Relaxed structures: Sr0.5Ca0.5SnO3/BaTiO3 on BaTiO3(001)

Each layer is strained to the substrate's lattice, and an alloy is one ordered cell. In a superlattice, the layers' middles were held while the interfaces relaxed.

Bulk Sr0.5Ca0.5SnO3, strained in its (001) plane, started from a⁻a⁻c⁺ tilts (Sr0.5Ca0.5SnO3), relaxed in r2SCAN:
{"group": "P2_1/m", "cell": {"a": 5.649, "b": 8.023, "c": 5.649, "beta": 90.0}, "sites": [["Ca", "2e", 0.008, 0.25, 0.5401], ["O", "2e", 0.073, 0.75, 0.0423], ["O", "2e", 0.4075, 0.75, 0.5072], ["O", "4f", 0.203, 0.0506, 0.2963], ["O", "4f", 0.2929, 0.0363, 0.7918], ["Sn", "2a", 0, 0, 0], ["Sn", "2d", 0.5, 0, 0.5], ["Sr", "2e", 0.4936, 0.25, 0.0358]]}

Bulk Sr0.5Ca0.5SnO3, strained in its (001) plane, started from a⁻a⁻c⁻ tilts (Sr0.5Ca0.5SnO3), relaxed in r2SCAN:
{"group": "P2/c", "cell": {"a": 5.649, "b": 5.649, "c": 8.07, "beta": 90.62}, "sites": [["Ca", "2f", 0.5, 0.0057, 0.75], ["O", "2e", 0, 0.06, 0.75], ["O", "2f", 0.5, 0.421, 0.75], ["O", "4g", 0.2058, 0.2948, 0.029], ["O", "4g", 0.2999, 0.2007, 0.4627], ["Sn", "2a", 0, 0, 0], ["Sn", "2b", 0.5, 0.5, 0], ["Sr", "2e", 0, 0.498, 0.75]]}

A superlattice of the two layers (11 Ba, 6 Ca, 72 O, 13 Sn, 7 Sr and 11 Ti atoms), relaxed in r2SCAN:
120
Lattice="5.649 0 0 0 5.649 0 0 0 48.0399" pbc="T T T"
O 4.254 1.351 0.022
O 4.3 4.251 0.101
O 0.078 0.003 2.004
Ba 2.825 0.012 2.01
O 2.752 2.785 2.02
Ba 5.647 2.845 2.003
Ti 0.011 0.105 3.966
O 1.401 1.36 4.025
O 4.263 1.358 3.977
Ti 2.815 2.924 4.015
O 1.432 4.182 4.014
O 4.213 4.181 3.969
Ba 2.829 0.017 6.006
O 2.834 2.813 5.991
Ba 5.646 2.841 6.005
O 5.642 5.633 6.009
Ti 0 0 7.988
O 1.412 1.412 7.987
O 4.237 1.412 7.988
Ti 2.825 2.825 7.988
O 1.412 4.237 7.987
O 4.237 4.237 7.988
O 0 0 9.984
Ba 2.825 0 9.984
Ba 0 2.824 9.984
O 2.824 2.824 9.984
Ti 0 0 11.981
O 1.412 1.412 11.982
O 4.237 1.412 11.981
Ti 2.825 2.825 11.981
O 1.412 4.237 11.982
O 4.237 4.237 11.981
O 0 0 13.978
Ba 2.824 0 13.978
Ba 0 2.825 13.978
O 2.825 2.825 13.978
O 1.425 1.469 15.968
O 4.216 1.47 15.981
Ti 2.82 2.732 15.975
O 1.391 4.293 15.968
O 4.253 4.293 15.98
Ti -0.001 5.556 15.972
O 0.015 0.005 17.968
Ba 2.814 0.01 17.959
Ba 0 2.83 17.961
O 2.796 2.831 17.964
O 4.246 1.374 19.918
O 4.198 4.216 19.916
Ti 5.625 0.106 19.961
O 1.396 1.343 20.02
Ti 2.837 2.945 19.966
O 1.439 4.204 20.012
Sr 2.82 0.098 21.848
O 2.945 2.771 21.907
Ba 0.007 2.864 21.907
O 5.468 5.606 21.917
O 1.718 4.496 23.75
O 1.197 1.617 23.837
Sn 2.822 2.803 24.001
Sn 0.034 5.612 23.994
O 4.023 1.16 24.139
O 4.515 3.951 24.323
O 0.368 0.184 26.009
Ca 0.013 2.578 26.004
O 2.363 2.871 26.009
Sr 2.861 5.476 25.958
O 4.528 3.95 27.603
O 3.993 1.159 27.714
Sn 2.846 2.826 28.004
Sn 0.001 5.635 28.004
O 1.666 4.468 28.29
O 1.149 1.674 28.375
Sr 2.791 0.203 29.994
O 3.356 2.777 30.001
Ca 0.053 3.048 29.985
O 5.236 5.406 30
O 1.147 1.674 31.588
O 1.654 4.473 31.703
Sn 0 0 31.994
Sn 2.825 2.825 31.994
O 3.995 1.176 32.286
O 4.502 3.975 32.4
O 0.412 0.239 34
Ca 5.604 2.598 34
O 2.302 2.865 34
Sr 2.861 5.447 34
O 4.502 3.975 35.6
O 3.995 1.176 35.714
Sn 0 0 36.006
Sn 2.825 2.825 36.006
O 1.654 4.473 36.297
O 1.147 1.674 36.412
Sr 2.788 0.202 38.011
O 3.347 2.784 38.011
Ca 0.045 3.051 38.011
O 5.237 5.41 38.011
O 1.146 1.675 39.603
O 1.653 4.474 39.731
Sn 5.647 0.005 40.014
Sn 2.824 2.825 40.01
O 3.992 1.178 40.305
O 4.499 3.979 40.427
O 0.401 0.254 42.017
Ca 5.6 2.608 42.026
O 2.301 2.848 42.012
Sr 2.86 5.445 42.025
O 4.502 3.965 43.641
O 3.968 1.15 43.785
Sn 2.798 2.811 44.01
Sn 0.005 5.648 44.018
O 1.673 4.5 44.266
O 1.112 1.698 44.441
O 3.268 2.855 45.995
O 5.356 5.467 46.046
Sr 2.812 0.091 46.074
Ca 5.637 2.996 46.101
O 1.334 1.43 47.773
O 1.399 4.287 47.826
Ti 5.599 0.011 47.947
Sn 2.828 2.838 47.989
